Relaxed structures from a DFT study of atomic B adsorbed on Mo(110)

They can include metastable forms and reference structures, such as a clean host or a free molecule. Learned potentials proposed many of the starting structures, and made any amorphous part.

A slab (BMo64), relaxed in rev-vdW-DF2 with the first 32 atoms held:
65
Lattice="10.9074 0 0 -3.6358 10.2836 0 0 0 20" pbc="T T F"
Mo 0 0 6
Mo 2.727 0 6
Mo 5.454 0 6
Mo 8.181 0 6
Mo -0.909 2.571 6
Mo 1.818 2.571 6
Mo 4.545 2.571 6
Mo 7.272 2.571 6
Mo -1.818 5.142 6
Mo 0.909 5.142 6
Mo 3.636 5.142 6
Mo 6.363 5.142 6
Mo -2.727 7.713 6
Mo 0 7.713 6
Mo 2.727 7.713 6
Mo 5.454 7.713 6
Mo 0.909 1.285 8.226
Mo 3.636 1.285 8.226
Mo 6.363 1.285 8.226
Mo 9.089 1.285 8.226
Mo 0 3.856 8.226
Mo 2.727 3.856 8.226
Mo 5.454 3.856 8.226
Mo 8.181 3.856 8.226
Mo -0.909 6.427 8.226
Mo 1.818 6.427 8.226
Mo 4.545 6.427 8.226
Mo 7.272 6.427 8.226
Mo -1.818 8.998 8.226
Mo 0.909 8.998 8.226
Mo 3.636 8.998 8.226
Mo 6.363 8.998 8.226
Mo 8.181 0 10.44
Mo -0.883 2.609 10.422
Mo 2.7 7.675 10.422
Mo 2.726 0 10.457
Mo 10.902 0.009 10.474
Mo 1.831 2.568 10.462
Mo 4.564 2.557 10.478
Mo 7.281 2.57 10.474
Mo 0.908 5.142 10.459
Mo 3.643 5.13 10.463
Mo 6.362 5.142 10.457
Mo 9.082 5.154 10.463
Mo -0.014 7.716 10.463
Mo 5.443 7.714 10.474
Mo 8.159 7.728 10.479
Mo 1.822 10.275 10.474
Mo 0.957 1.278 12.607
Mo 3.656 1.281 12.604
Mo 9.166 1.396 12.602
Mo 5.466 3.839 12.604
Mo 0.01 3.871 12.586
Mo 2.721 3.86 12.603
Mo 8.156 3.897 12.606
Mo -0.906 6.425 12.602
Mo 1.807 6.413 12.586
Mo 4.567 6.385 12.607
Mo 7.255 6.446 12.604
Mo 3.557 8.889 12.603
Mo -1.841 9.007 12.604
Mo 0.862 9.008 12.605
Mo 6.434 1.236 12.691
Mo 6.287 9.051 12.691
B 8.178 0.002 13.805
